Relaxed point defects in LaGaTe2 (R-3m)

Each is one defect in a periodic cell, named by the atoms that it adds and removes. Nearby atoms may have rearranged, and its site needn't be the most stable one. Unless it was free, the lattice is the bulk crystal's, which may come from another functional.

One interstitial Te atom (Ga12La12Te25, charge -3, atomic moments summing to 0.4 μB), loosely relaxed in r2SCAN:
49
Lattice="-9.1799 2.65 -7.6197 -2.295 -9.2751 -7.6197 -11.4749 1.325 7.6197" pbc="T T T"
Ga -11.31 -4.03 -11.572
Te -13.631 -3.04 -9.657
Te -11.745 -6.78 -9.505
Te -6.781 -6.579 -9.464
Te -9.087 -2.579 -9.461
La -9.346 -5.395 -7.934
La -18.296 -5.142 -7.9
La -11.551 -1.291 -7.804
La -13.847 -5.374 -7.599
La -4.595 -5.169 -7.27
La -6.777 -1.395 -7.271
Te -9.203 -8.036 -5.86
Te -20.543 -3.917 -5.95
Te -11.559 -3.948 -5.864
Te -16.058 -3.778 -5.918
Te -4.585 -8.051 -5.826
Te -7.494 -4.325 -5.834
Te -13.743 0.015 -5.802
Te -9.261 0.048 -5.829
Te -4.627 -2.671 -5.204
Ga -6.928 -6.761 -3.971
Ga -18.269 -2.599 -4.025
Ga -9.321 -2.613 -3.969
Ga -11.445 -6.601 -3.938
Ga -6.854 1.489 -3.948
Ga -16.069 -6.416 -3.817
Ga -13.819 -2.62 -3.795
Ga -16.063 1.265 -3.794
Ga -11.582 1.26 -3.763
Ga -4.795 -2.759 -2.495
Te -9.002 -5.196 -2.152
Te -2.09 -1.205 -2.052
Te -7.167 -1.005 -2.03
Te -13.839 -5.201 -1.83
Te -16.089 -1.34 -1.756
Te -11.649 -1.235 -1.831
Te -18.311 2.537 -1.835
Te -13.779 2.459 -1.838
La -11.301 -4.002 -0.276
La -6.656 -3.842 -0.341
La -4.604 -0.082 -0.182
La -13.707 -7.915 -0.077
La -9.287 -0.029 0.027
La -13.926 -0.095 0.399
Te -9.004 -2.751 1.702
Te -13.17 -2.978 1.852
Te -16.046 2 1.859
Te -11.495 1.315 1.995
Ga -11.298 -1.437 3.81

La in place of one Ga atom (Ga11La13Te24, charge +2), relaxed in r2SCAN:
48
Lattice="-9.1799 2.65 -7.6197 -2.295 -9.2751 -7.6197 -11.4749 1.325 7.6197" pbc="T T T"
Ga -11.473 -3.977 -11.433
Te -11.476 -6.625 -9.492
Te -6.877 -6.63 -9.493
Te -13.754 -2.64 -9.489
Te -9.181 -2.639 -9.494
La -13.793 -5.283 -7.677
La -9.159 -5.29 -7.678
La -18.331 -5.315 -7.574
La -4.607 -5.29 -7.619
La -11.466 -1.31 -7.628
La -6.885 -1.345 -7.618
La -9.194 2.634 -7.565
Te -4.593 -7.94 -5.753
Te -20.647 -3.978 -5.754
Te -16.058 -3.965 -5.774
Te -6.887 -3.98 -5.767
Te -13.774 -0.007 -5.769
Te -9.175 -0.013 -5.752
Te -9.193 -7.932 -5.733
Te -11.461 -3.999 -5.739
Ga -16.147 -6.636 -3.821
La -11.471 -6.625 -3.812
Ga -6.797 -6.616 -3.81
Ga -18.363 -2.656 -3.83
Ga -4.587 -2.651 -3.808
Ga -13.81 -2.582 -3.808
Ga -9.128 -2.573 -3.816
Ga -16.018 1.246 -3.817
Ga -11.474 1.323 -3.784
Ga -6.882 1.326 -3.813
Te -13.754 -5.319 -1.886
Te -9.195 -5.311 -1.903
Te -16.055 -1.321 -1.862
Te -11.49 -1.324 -1.856
Te -6.867 -1.311 -1.87
Te -2.292 -1.323 -1.856
Te -13.774 2.635 -1.856
Te -18.367 2.673 -1.887
La -9.171 -0.034 -0.057
La -6.871 -3.962 -0.008
La -11.468 -3.948 0.049
La -13.787 -0.013 -0.001
La -4.572 -0.002 -0.008
Te -9.165 -2.652 1.847
Te -13.779 -2.665 1.861
Te -16.078 1.315 1.866
Te -11.451 1.337 1.89
Ga -11.513 -1.409 3.8

La in place of one Ga atom (Ga11La13Te24, charge +1, atomic moments summing to 0.4 μB), relaxed in r2SCAN:
48
Lattice="-9.1799 2.65 -7.6197 -2.295 -9.2751 -7.6197 -11.4749 1.325 7.6197" pbc="T T T"
Ga -11.467 -3.98 -11.439
Te -11.478 -6.632 -9.486
Te -6.882 -6.636 -9.497
Te -13.752 -2.647 -9.486
Te -9.179 -2.64 -9.491
La -13.792 -5.288 -7.659
La -9.154 -5.292 -7.674
La -18.332 -5.313 -7.587
La -11.478 -1.304 -7.631
La -6.877 -1.349 -7.616
La -9.202 2.638 -7.572
Te -4.591 -7.938 -5.75
Te -20.644 -3.97 -5.761
Te -16.065 -3.96 -5.762
Te -6.882 -3.972 -5.766
Te -13.773 -0.005 -5.763
Te -9.178 -0.012 -5.755
Te -9.163 -7.921 -5.721
Te -11.454 -3.987 -5.736
Ga -16.165 -6.635 -3.815
La -11.473 -6.626 -3.815
Ga -6.777 -6.616 -3.813
Ga -18.365 -2.652 -3.845
Ga -4.587 -2.652 -3.81
Ga -13.814 -2.57 -3.81
Ga -9.117 -2.571 -3.808
Ga -16.013 1.239 -3.818
Ga -11.467 1.324 -3.773
Ga -6.889 1.327 -3.81
Te -13.781 -5.332 -1.902
Te -9.168 -5.32 -1.917
Te -16.054 -1.322 -1.864
Te -11.477 -1.322 -1.873
Te -6.875 -1.317 -1.871
Te -2.298 -1.331 -1.86
Te -13.766 2.632 -1.863
Te -18.373 2.662 -1.892
La -16.067 -3.97 -0.002
La -11.47 -3.963 0.001
La -6.888 -3.965 -0.009
La -13.766 -0.013 0.005
La -9.177 -0.013 -0.011
La -4.584 -0.003 -0.004
Te -13.771 -2.66 1.865
Te -9.177 -2.653 1.864
Te -16.079 1.321 1.863
Te -11.482 1.342 1.906
Ga -11.524 -1.408 3.797

La in place of one Te atom (Ga12La13Te23, charge +1), relaxed in r2SCAN:
48
Lattice="-9.1799 2.65 -7.6197 -2.295 -9.2751 -7.6197 -11.4749 1.325 7.6197" pbc="T T T"
La -11.479 -6.552 -11.534
Ga -11.535 -4.142 -9.602
Te -9.208 -2.647 -9.621
Te -13.812 -2.476 -9.566
Te -6.923 -6.682 -9.474
La -18.318 -5.325 -7.658
La -9.33 -5.28 -7.591
La -13.644 -5.129 -7.621
La -11.456 -1.434 -7.599
La -16.041 -1.357 -7.549
Te -4.532 -7.942 -5.856
Te -20.674 -4.022 -5.888
Te -9.177 0.046 -5.862
Te -16.017 -4.008 -5.764
Te -6.94 -3.983 -5.831
Te -9.175 -7.925 -5.709
Te -13.707 -0.012 -5.641
Te -11.442 -3.962 -5.511
Ga -4.491 -2.574 -3.991
Ga -16.104 -6.689 -3.916
Ga -18.318 -2.657 -3.858
Ga -9.186 -2.672 -3.861
Ga -11.437 -6.596 -3.835
Ga -6.921 -6.551 -3.842
Ga -13.772 -2.709 -3.756
Ga -11.89 1.067 -3.787
Ga -16.098 1.34 -3.772
Ga -7.012 1.305 -2.544
Te -13.785 -5.216 -1.912
Te -2.385 -1.398 -1.919
Te -16.084 -1.322 -1.893
Te -11.413 -1.258 -1.918
Te -18.286 2.602 -1.925
Te -13.64 2.685 -1.938
Te -9.118 -5.268 -1.84
Te -6.775 -1.351 -1.821
La -11.485 -3.976 -0.015
La -16.067 -3.934 0.004
La -18.365 -0.006 -0.018
La -13.736 0.04 -0.045
La -9.104 -0.022 0.054
La -4.549 0.004 0.062
Te -13.762 -2.589 1.806
Te -16.023 1.313 1.796
Te -11.387 1.411 1.766
Te -9.172 -2.637 1.854
Ga -11.543 -1.285 3.688
La -11.492 1.302 7.344

La in place of one Te atom (Ga12La13Te23, charge +3), relaxed in r2SCAN:
48
Lattice="-9.1799 2.65 -7.6197 -2.295 -9.2751 -7.6197 -11.4749 1.325 7.6197" pbc="T T T"
La -11.495 -6.637 -11.427
Ga -11.444 -3.459 -11.294
Te -6.896 -6.657 -9.489
Te -13.739 -2.629 -9.458
Te -9.215 -2.634 -9.49
La -18.358 -5.284 -7.595
La -13.724 -5.311 -7.599
La -9.214 -5.317 -7.584
La -4.602 -5.296 -7.6
La -16.065 -1.324 -7.567
La -11.469 -1.311 -7.561
La -6.889 -1.337 -7.597
Te -16.023 -4.015 -5.767
Te -6.934 -4.007 -5.769
Te -4.543 -7.955 -5.745
Te -9.191 -7.944 -5.735
Te -20.685 -3.988 -5.746
Te -11.476 -3.99 -5.738
Te -9.164 0.042 -5.745
Te -13.746 0.013 -5.609
Ga -15.988 -6.585 -3.784
Ga -11.458 -6.612 -3.834
Ga -6.936 -6.598 -3.819
Ga -13.804 -2.713 -3.766
Ga -9.182 -2.709 -3.818
Ga -18.322 -2.622 -3.804
Ga -16.133 1.323 -3.761
Ga -4.604 -2.659 -3.727
Ga -6.424 1.092 -3.67
Ga -11.946 1.044 -3.621
Te -13.768 -5.239 -1.863
Te -2.362 -1.358 -1.865
Te -18.31 2.623 -1.862
Te -9.15 -5.278 -1.815
Te -16.035 -1.303 -1.795
Te -11.543 -1.282 -1.836
Te -6.858 -1.297 -1.838
Te -13.771 2.575 -1.836
La -11.462 -3.978 0.024
La -9.167 0.049 0.026
La -13.767 0.004 0.119
La -4.578 0.005 0.06
Te -9.194 -2.593 1.854
Te -11.448 1.344 1.903
Te -13.775 -2.709 1.998
Te -16.116 1.35 1.999
Ga -11.401 -1.276 3.836
La -11.484 1.321 7.458

La in place of one Te atom (Ga12La13Te23, charge +5), loosely relaxed in r2SCAN:
48
Lattice="-9.1799 2.65 -7.6197 -2.295 -9.2751 -7.6197 -11.4749 1.325 7.6197" pbc="T T T"
La -11.504 -6.641 -11.56
Ga -11.449 -3.478 -11.436
Te -6.978 -6.621 -9.48
Te -13.727 -2.757 -9.456
Te -9.226 -2.725 -9.478
La -18.39 -5.289 -7.657
La -11.473 -1.349 -7.608
La -8.982 -5.189 -7.363
La -13.971 -5.198 -7.324
Te -4.504 -7.979 -5.825
Te -9.213 -7.929 -5.771
Te -20.717 -4.01 -5.809
Te -11.468 -4.021 -5.775
Te -9.164 0.089 -5.828
Te -16.19 -3.886 -5.688
Te -6.777 -3.915 -5.696
Te -13.738 0.017 -5.663
Ga -11.427 -6.598 -3.86
Ga -11.941 1.055 -3.807
Ga -6.442 1.092 -3.807
Ga -16.079 -6.599 -3.74
Ga -6.882 -6.638 -3.729
Ga -18.386 -2.66 -3.685
Ga -13.794 -2.629 -3.737
Ga -9.187 -2.645 -3.73
Ga -4.593 -2.649 -3.746
Ga -16.058 1.292 -3.736
Te -9.146 -5.279 -1.882
Te -13.765 -5.204 -1.936
Te -2.388 -1.372 -1.907
Te -18.279 2.608 -1.938
Te -16.03 -1.3 -1.837
Te -11.454 -1.221 -1.834
Te -6.96 -1.23 -1.835
Te -13.675 2.627 -1.831
La -16.041 -3.969 -0.036
La -11.477 -4.003 -0.042
La -6.884 -3.972 -0.036
La -18.343 0.02 -0.034
La -4.611 0.017 0.012
La -13.75 0.016 0.071
La -9.191 -0.221 0.296
Te -9.166 -2.799 1.931
Te -11.464 1.331 1.907
Te -13.768 -2.709 1.969
Te -16.113 1.351 1.973
Ga -11.459 -1.354 3.879
La -11.482 1.321 7.301

La in place of one Te atom (Ga12La13Te23, charge -1), relaxed in r2SCAN:
48
Lattice="-9.1799 2.65 -7.6197 -2.295 -9.2751 -7.6197 -11.4749 1.325 7.6197" pbc="T T T"
La -11.515 -6.788 -11.505
Ga -11.554 -4.525 -9.649
Te -13.83 -2.58 -9.607
Te -9.08 -2.488 -9.622
Te -6.759 -6.673 -9.474
La -9.325 -5.262 -7.773
La -11.464 -1.494 -7.725
La -18.361 -5.304 -7.593
La -4.566 -5.255 -7.571
La -13.719 -5.191 -7.634
La -16.036 -1.337 -7.609
Te -9.209 -0.059 -5.919
Te -9.191 -7.9 -5.768
Te -4.538 -7.941 -5.798
Te -20.715 -3.985 -5.823
Te -16.048 -3.955 -5.766
Te -6.934 -3.995 -5.823
Te -13.711 -0.044 -5.68
Te -11.429 -3.968 -5.591
Ga -4.52 -2.601 -3.955
Ga -16.06 -6.688 -3.932
Ga -11.43 -6.583 -3.87
Ga -6.931 -6.526 -3.858
Ga -9.226 -2.677 -3.919
Ga -18.395 -2.537 -3.904
Ga -13.75 -2.716 -3.808
Ga -16.151 1.358 -3.789
Ga -12.037 1.193 -3.671
Ga -6.803 1.431 -2.671
Te -9.149 -5.276 -1.852
Te -13.764 -5.227 -1.892
Te -2.36 -1.376 -1.911
Te -16.045 -1.345 -1.89
Te -11.437 -1.262 -1.921
Te -18.307 2.667 -1.909
Te -13.822 2.668 -1.929
Te -6.767 -1.301 -1.839
La -11.475 -3.966 0.005
La -18.345 -0.027 -0.036
La -13.75 0.043 -0.027
La -9.091 0.052 -0.045
La -4.541 0.007 0.067
Te -13.733 -2.574 1.832
Te -9.171 -2.594 1.812
Te -16.005 1.327 1.827
Te -11.401 1.38 1.765
Ga -11.476 -1.295 3.782
La -11.485 1.312 7.425

La in place of one Te atom (Ga12La13Te23, charge -3), loosely relaxed in r2SCAN:
48
Lattice="-9.1799 2.65 -7.6197 -2.295 -9.2751 -7.6197 -11.4749 1.325 7.6197" pbc="T T T"
La -11.563 -6.678 -12.077
Te -14.01 -2.646 -9.556
Te -6.729 -6.482 -9.531
Te -8.978 -2.577 -9.527
Ga -10.184 -7.373 -9.414
Ga -11.483 -5.131 -9.414
La -11.552 -1.593 -7.866
La -18.306 -5.319 -7.673
La -13.741 -5.325 -7.556
La -9.176 -5.293 -7.587
La -16.092 -1.338 -7.592
Te -4.668 -8.003 -6.096
Te -9.269 -0.047 -6.09
Te -20.738 -4.022 -6.023
Te -13.727 0.027 -5.958
Te -6.796 -3.926 -5.809
Te -16.112 -4.007 -5.727
Te -9.141 -7.968 -5.632
Te -11.472 -3.936 -5.631
Ga -4.6 -2.658 -3.954
Ga -16.168 -6.621 -3.917
Ga -11.436 -6.605 -3.878
Ga -13.678 -2.533 -3.932
Ga -15.928 1.348 -3.929
Ga -6.942 -6.634 -3.775
Ga -9.221 -2.69 -3.771
Ga -18.272 -2.598 -3.711
Te -13.738 -5.164 -2.001
Te -11.439 -1.457 -2.019
Te -2.493 -1.435 -1.984
Te -18.228 2.616 -1.999
Te -13.875 2.754 -2.017
Te -9.182 -5.3 -1.918
Te -7.003 -1.53 -1.938
Te -15.979 -1.269 -1.925
Ga -10.541 1.87 -1.774
La -4.858 0.071 -0.246
La -13.514 0.15 -0.191
La -15.993 -3.883 -0.052
La -11.468 -3.916 -0.063
La -18.245 0.02 -0.046
La -9.188 0.043 0.063
Te -13.689 -2.505 1.758
Te -15.896 1.313 1.759
Te -9.233 -2.682 1.89
Te -11.501 1.308 2.056
Ga -11.521 -1.412 3.693
La -11.54 1.288 7.048

La in place of one Te atom (Ga12La13Te23, charge +2, atomic moments summing to 0.4 μB), loosely relaxed in r2SCAN:
48
Lattice="-9.1799 2.65 -7.6197 -2.295 -9.2751 -7.6197 -11.4749 1.325 7.6197" pbc="T T T"
La -11.51 -6.484 -11.61
Te -9.218 -2.656 -9.619
Te -13.782 -2.546 -9.568
Te -6.941 -6.681 -9.496
Ga -11.511 -4.165 -9.479
La -18.32 -5.332 -7.663
La -9.298 -5.246 -7.554
La -16.035 -1.364 -7.561
La -11.45 -1.429 -7.577
La -13.677 -5.13 -7.532
Te -4.54 -7.923 -5.889
Te -20.689 -4.015 -5.904
Te -9.191 -7.933 -5.76
Te -6.918 -3.983 -5.818
Te -9.171 0.08 -5.849
Te -16.049 -3.984 -5.742
Te -13.706 -0.008 -5.641
Te -11.435 -3.96 -5.486
Ga -4.478 -2.59 -4.01
Ga -16.1 -6.693 -3.929
Ga -11.422 -6.602 -3.843
Ga -6.938 -6.561 -3.829
Ga -9.183 -2.679 -3.842
Ga -18.35 -2.646 -3.848
Ga -11.885 1.075 -3.792
Ga -16.098 1.333 -3.778
Ga -13.775 -2.686 -3.748
Ga -7.025 1.323 -2.464
Te -13.778 -5.205 -1.927
Te -6.77 -1.352 -1.853
Te -2.391 -1.42 -1.92
Te -16.096 -1.307 -1.906
Te -11.414 -1.245 -1.938
Te -18.277 2.588 -1.936
Te -13.628 2.697 -1.926
Te -9.112 -5.264 -1.845
La -13.741 0.042 -0.05
La -11.486 -3.964 -0.032
La -16.055 -3.915 -0.018
La -9.112 -0.076 0.047
La -18.361 -0.001 -0.005
La -4.539 -0.014 0.05
Te -13.76 -2.595 1.798
Te -16.022 1.314 1.808
Te -11.374 1.382 1.769
Te -9.168 -2.647 1.856
Ga -11.542 -1.299 3.674
La -11.487 1.299 7.275

La in place of one Te atom (Ga12La13Te23, charge +4, atomic moments summing to 0.3 μB), relaxed in r2SCAN:
48
Lattice="-9.1799 2.65 -7.6197 -2.295 -9.2751 -7.6197 -11.4749 1.325 7.6197" pbc="T T T"
La -11.499 -6.64 -11.436
Ga -11.448 -3.464 -11.375
Te -6.934 -6.645 -9.5
Te -13.736 -2.682 -9.465
Te -9.22 -2.678 -9.497
La -18.367 -5.288 -7.627
La -4.599 -5.3 -7.627
La -16.063 -1.323 -7.602
La -11.466 -1.326 -7.592
La -13.818 -5.27 -7.494
La -9.122 -5.269 -7.5
Te -4.511 -7.977 -5.782
Te -20.711 -4.007 -5.779
Te -11.471 -3.995 -5.753
Te -9.165 0.079 -5.787
Te -9.195 -7.941 -5.748
Te -16.069 -3.976 -5.744
Te -6.896 -3.981 -5.746
Te -13.737 0.018 -5.641
Ga -16.028 -6.591 -3.777
Ga -11.442 -6.601 -3.847
Ga -6.908 -6.617 -3.777
Ga -13.799 -2.674 -3.761
Ga -9.183 -2.675 -3.779
Ga -18.348 -2.639 -3.759
Ga -16.102 1.312 -3.757
Ga -4.618 -2.663 -3.738
Ga -11.949 1.049 -3.727
Ga -6.433 1.084 -3.748
Te -13.771 -5.212 -1.897
Te -2.379 -1.366 -1.894
Te -18.291 2.611 -1.897
Te -9.145 -5.275 -1.84
Te -16.037 -1.308 -1.816
Te -11.506 -1.253 -1.843
Te -6.901 -1.27 -1.841
Te -13.725 2.592 -1.842
La -11.469 -3.986 -0.009
La -18.36 -0.006 -0.006
La -4.588 0.011 0.033
La -9.179 -0.055 0.13
La -13.765 0.002 0.09
Te -9.184 -2.656 1.878
Te -11.463 1.334 1.904
Te -13.78 -2.713 1.981
Te -16.121 1.347 1.983
Ga -11.424 -1.31 3.84
La -11.487 1.319 7.367

La in place of one Te atom (Ga12La13Te23, charge -2, atomic moments summing to 0.5 μB), relaxed in r2SCAN:
48
Lattice="-9.1799 2.65 -7.6197 -2.295 -9.2751 -7.6197 -11.4749 1.325 7.6197" pbc="T T T"
La -11.573 -6.685 -12.105
Te -13.891 -2.714 -9.556
Te -6.793 -6.529 -9.519
Te -9.051 -2.611 -9.516
Ga -10.211 -7.394 -9.414
Ga -11.514 -5.146 -9.415
La -11.544 -1.5 -7.803
La -18.301 -5.322 -7.693
La -9.17 -5.292 -7.564
La -13.773 -5.353 -7.496
Te -4.639 -7.98 -6.097
Te -9.23 -0.035 -6.097
Te -20.74 -4.025 -6.048
Te -13.741 0.017 -5.922
Te -6.789 -3.922 -5.808
Te -16.128 -3.963 -5.744
Te -9.134 -7.969 -5.64
Te -11.466 -3.927 -5.641
Ga -4.567 -2.63 -4.018
Ga -16.187 -6.608 -3.906
Ga -11.412 -6.591 -3.875
Ga -13.682 -2.546 -3.918
Ga -15.937 1.347 -3.919
Ga -6.934 -6.643 -3.781
Ga -9.222 -2.68 -3.778
Ga -18.296 -2.612 -3.708
Te -13.741 -5.145 -2.017
Te -11.436 -1.414 -2.013
Te -2.475 -1.425 -1.998
Te -15.987 -1.276 -1.95
Te -18.216 2.602 -2.018
Te -13.836 2.73 -2.014
Te -9.151 -5.282 -1.936
Te -7.002 -1.388 -1.941
Ga -10.609 1.833 -1.778
La -4.775 0.03 -0.182
La -13.549 0.128 -0.154
La -16.016 -3.884 -0.075
La -11.466 -3.911 -0.078
La -18.255 0 -0.074
La -6.889 -3.974 -0.015
La -9.227 0.032 0.122
Te -13.703 -2.524 1.748
Te -15.918 1.317 1.753
Te -9.205 -2.709 1.874
Te -11.508 1.305 2.105
Ga -11.527 -1.438 3.703
La -11.508 1.308 7.008

La in place of one Te atom (Ga12La13Te23, charge -4, atomic moments summing to 0.5 μB), loosely relaxed in r2SCAN:
48
Lattice="-9.1799 2.65 -7.6197 -2.295 -9.2751 -7.6197 -11.4749 1.325 7.6197" pbc="T T T"
La -11.701 -6.784 -12.049
Te -6.739 -6.459 -9.555
Te -14.032 -2.624 -9.563
Ga -10.08 -7.297 -9.515
Te -8.973 -2.585 -9.543
Ga -11.415 -5.177 -9.382
La -11.542 -1.624 -7.894
La -18.339 -5.309 -7.625
La -13.724 -5.304 -7.583
La -16.087 -1.344 -7.569
La -9.153 -5.274 -7.503
Te -4.731 -7.978 -6.113
Te -9.267 -0.13 -6.107
Te -20.774 -4.051 -5.956
Te -13.712 0.035 -5.974
Te -6.735 -3.896 -5.786
Te -16.118 -4.015 -5.714
Te -9.147 -7.981 -5.638
Te -11.486 -3.927 -5.612
Ga -16.138 -6.631 -3.918
Ga -11.457 -6.616 -3.875
Ga -4.578 -2.641 -3.94
Ga -13.666 -2.546 -3.918
Ga -15.93 1.368 -3.924
Ga -6.95 -6.644 -3.759
Ga -9.234 -2.696 -3.753
Ga -18.283 -2.587 -3.746
Te -13.734 -5.197 -1.987
Te -11.444 -1.516 -1.987
Te -2.461 -1.42 -1.973
Te -18.255 2.631 -1.99
Te -13.917 2.776 -1.985
Te -9.197 -5.312 -1.898
Te -6.999 -1.576 -1.938
Te -15.963 -1.261 -1.939
Ga -10.578 1.897 -1.866
La -4.883 0.094 -0.288
La -13.484 0.163 -0.206
La -15.997 -3.879 -0.065
La -18.239 0.008 -0.062
La -11.466 -3.953 -0.008
La -9.161 0.11 -0.045
Te -13.701 -2.49 1.752
Te -15.885 1.296 1.754
Te -9.23 -2.628 1.868
Te -11.476 1.319 2.023
Ga -11.515 -1.383 3.69
La -11.533 1.292 7.135

Ga in place of one La atom (Ga13La11Te24, charge +2), relaxed in r2SCAN:
48
Lattice="-9.1799 2.65 -7.6197 -2.295 -9.2751 -7.6197 -11.4749 1.325 7.6197" pbc="T T T"
Ga -11.335 -3.947 -11.319
Te -11.459 -6.621 -9.477
Te -13.752 -2.695 -9.511
Te -6.896 -6.72 -9.426
Te -9.301 -2.614 -9.438
La -13.75 -5.332 -7.656
La -4.632 -5.371 -7.619
La -9.167 -5.302 -7.61
La -11.485 -1.32 -7.55
La -7.086 -1.273 -7.573
La -18.446 -5.304 -7.438
Te -4.035 -8.256 -6.106
Te -9.206 -7.988 -5.754
Te -6.868 -3.974 -5.764
Te -11.516 -4.032 -5.712
Te -15.972 -3.853 -5.701
Te -13.848 -0.025 -5.691
Te -9.286 -0.237 -5.568
Te -19.941 -3.548 -5.084
Ga -17.744 -2.274 -4.358
Ga -4.662 -2.674 -3.968
Ga -15.964 1.408 -3.99
Ga -13.638 -2.661 -3.9
Ga -9.249 -2.693 -3.902
Ga -11.331 1.208 -3.926
Ga -16.212 -6.69 -3.839
Ga -11.544 -6.682 -3.761
Ga -6.877 1.251 -3.713
Ga -7.021 -6.643 -3.57
Te -16.444 -1.479 -2.097
Te -13.849 -5.287 -1.975
Te -2.352 -1.296 -1.981
Te -6.851 -1.257 -1.875
Te -9.228 -5.422 -1.811
Te -11.459 -1.475 -1.811
Te -13.9 2.727 -1.757
Te -18.905 3.06 -1.212
Ga -14.345 -7.646 -0.753
La -6.864 -3.948 -0.163
La -13.793 -0.035 -0.11
La -9.194 0.008 -0.05
La -11.515 -4.099 0.074
La -4.548 -0.002 0.068
Te -13.799 -2.632 1.818
Te -16.082 1.18 1.807
Te -11.563 1.264 1.774
Te -9.062 -2.636 1.883
Ga -11.641 -1.29 3.832

Ga in place of one Te atom (Ga13La12Te23, charge +1, atomic moments summing to 0.9 μB), loosely relaxed in r2SCAN:
48
Lattice="-9.1799 2.65 -7.6197 -2.295 -9.2751 -7.6197 -11.4749 1.325 7.6197" pbc="T T T"
Ga -11.953 -4.093 -11.262
Ga -9.453 -5.615 -10.723
Te -6.927 -6.585 -9.571
Ga -11.577 -6.505 -9.592
Te -9.184 -2.833 -9.587
Te -13.835 -2.692 -9.542
La -11.475 -1.371 -7.655
La -18.299 -5.403 -7.64
La -13.765 -5.329 -7.609
La -6.872 -1.372 -7.63
La -9.204 2.559 -7.622
La -9.198 -5.348 -7.505
Te -9.19 -8.034 -5.78
Te -4.627 -7.99 -5.778
Te -6.864 -4.019 -5.773
Te -9.193 -0.093 -5.817
Te -13.748 -0.034 -5.8
Te -20.583 -4.023 -5.737
Te -16.039 -4.032 -5.75
Te -11.504 -3.991 -5.748
Ga -16.046 -6.738 -3.919
Ga -4.616 -2.606 -3.884
Ga -18.079 -2.543 -3.874
Ga -16.017 1.295 -3.864
Ga -11.481 -6.67 -3.76
Ga -6.939 -6.676 -3.814
Ga -13.72 -2.682 -3.83
Ga -9.165 -2.649 -3.838
Ga -11.212 1.449 -3.716
Te -16.042 -1.358 -1.896
Te -11.426 -1.37 -1.918
Te -6.892 -1.374 -1.895
Te -2.297 -1.364 -1.881
Te -18.35 2.623 -1.851
Te -13.705 2.612 -1.91
Te -13.743 -5.36 -1.845
Te -9.198 -5.386 -1.848
La -4.622 -0.05 -0.076
La -9.151 -0.025 -0.081
La -16.055 -4.006 -0.028
La -11.465 -3.987 -0.021
La -6.905 -3.994 -0.014
La -13.728 -0.049 -0.044
Te -9.178 -2.626 1.836
Te -16.014 1.23 1.808
Te -11.439 1.268 1.825
Te -13.763 -2.714 1.858
Ga -11.491 -1.322 3.719

Ga in place of one Te atom (Ga13La12Te23, charge +3), loosely relaxed in r2SCAN:
48
Lattice="-9.1799 2.65 -7.6197 -2.295 -9.2751 -7.6197 -11.4749 1.325 7.6197" pbc="T T T"
Ga -11.484 -4.022 -12.218
Ga -11.481 -4.514 -9.752
Te -6.94 -6.622 -9.474
Te -13.717 -2.717 -9.472
Te -9.263 -2.702 -9.502
La -18.362 -5.319 -7.639
La -16.051 -1.369 -7.573
La -6.893 -1.348 -7.615
La -13.825 -5.283 -7.469
La -9.118 -5.267 -7.486
La -11.469 -1.308 -7.549
Te -9.232 -7.972 -5.808
Te -4.527 -7.939 -5.759
Te -9.171 -0.006 -5.752
Te -20.713 -3.986 -5.738
Te -16.108 -4.003 -5.704
Te -11.469 -3.99 -5.714
Te -6.849 -3.986 -5.727
Te -13.732 0.037 -5.697
Ga -11.558 1.205 -3.932
Ga -6.795 1.176 -3.941
Ga -11.462 -6.665 -3.828
Ga -6.923 -6.667 -3.761
Ga -13.773 -2.667 -3.759
Ga -9.167 -2.684 -3.791
Ga -4.6 -2.634 -3.767
Ga -16.087 -6.637 -3.734
Ga -18.356 -2.711 -3.731
Ga -16.067 1.315 -3.746
Te -13.773 -5.319 -1.893
Te -9.126 -5.325 -1.871
Te -2.325 -1.353 -1.866
Te -16.064 -1.312 -1.865
Te -18.345 2.609 -1.881
Te -6.874 -1.381 -1.826
Te -11.463 -1.329 -1.847
Te -13.74 2.635 -1.806
La -16.079 -3.981 -0.073
La -11.462 -4.031 -0.07
La -13.762 -0.017 0.005
La -4.606 -0.001 -0.018
La -9.166 -0.199 0.087
Te -11.427 1.271 1.831
Te -13.76 -2.793 1.918
Te -9.195 -2.727 1.897
Te -16.112 1.306 1.903
Ga -11.456 -1.315 3.832
La -11.482 1.271 7.537

Ga in place of one Te atom (Ga13La12Te23, charge -1), relaxed in r2SCAN:
48
Lattice="-9.1799 2.65 -7.6197 -2.295 -9.2751 -7.6197 -11.4749 1.325 7.6197" pbc="T T T"
La -11.482 -6.617 -15.216
Ga -11.538 -4.258 -11.01
Te -6.943 -6.63 -9.527
Te -13.734 -2.671 -9.524
Te -9.229 -2.677 -9.529
Ga -11.367 -6.553 -9.384
La -18.357 -5.304 -7.68
La -9.222 -5.31 -7.655
La -13.692 -5.298 -7.601
La -11.471 -1.309 -7.636
Te -20.608 -3.935 -5.867
Te -4.62 -7.913 -5.823
Te -16.078 -3.962 -5.829
Te -6.878 -3.956 -5.821
Te -13.837 -0.03 -5.828
Te -9.162 -0.027 -5.824
Te -9.146 -7.939 -5.744
Te -11.458 -3.934 -5.743
Ga -6.763 -6.601 -3.966
Ga -13.845 -2.609 -3.968
Ga -4.574 -2.62 -3.962
Ga -9.113 -2.537 -3.959
Ga -16.082 1.261 -3.976
Ga -16.099 -6.678 -3.861
Ga -18.421 -2.681 -3.929
Ga -11.495 -6.626 -3.777
Ga -7.179 1.42 -3.408
Ga -11.076 1.571 -2.431
Te -11.465 -1.178 -1.991
Te -13.655 2.614 -1.989
Te -13.762 -5.305 -1.907
Te -9.222 -5.307 -1.917
Te -16.065 -1.31 -1.941
Te -6.903 -1.265 -1.903
Te -2.291 -1.302 -1.888
Te -18.377 2.681 -1.909
La -16.074 -3.976 -0.081
La -6.904 -3.977 -0.104
La -11.487 -3.948 -0.056
La -18.379 0.011 -0.087
La -13.785 0.005 -0.028
La -4.591 0.012 -0.017
La -9.151 0.083 0.02
Te -9.183 -2.654 1.793
Te -13.79 -2.629 1.781
Te -16.069 1.316 1.778
Te -11.528 1.301 1.906
Ga -11.558 -1.302 3.752
